Relaxed structures: bilayer TaSe2Cl2

The layers stand free in vacuum.

One layer alone (4 Cl, 4 Se and 2 Ta atoms), relaxed in r2SCAN+rVV10:
10
Lattice="6.2967 0.0048 0 -3.1533 5.6944 0 0 0 25.92" pbc="T T F"
Se 4.141 1.894 14.074
Cl 2.171 4.309 14.845
Cl -0.978 5.17 14.845
Se -0.23 1.89 15.318
Ta 4.116 0.435 16.263
Ta 4.114 3.352 16.263
Se 2.163 1.892 17.206
Cl -0.243 4.307 17.68
Cl 2.905 5.173 17.68
Se 4.088 1.894 18.451
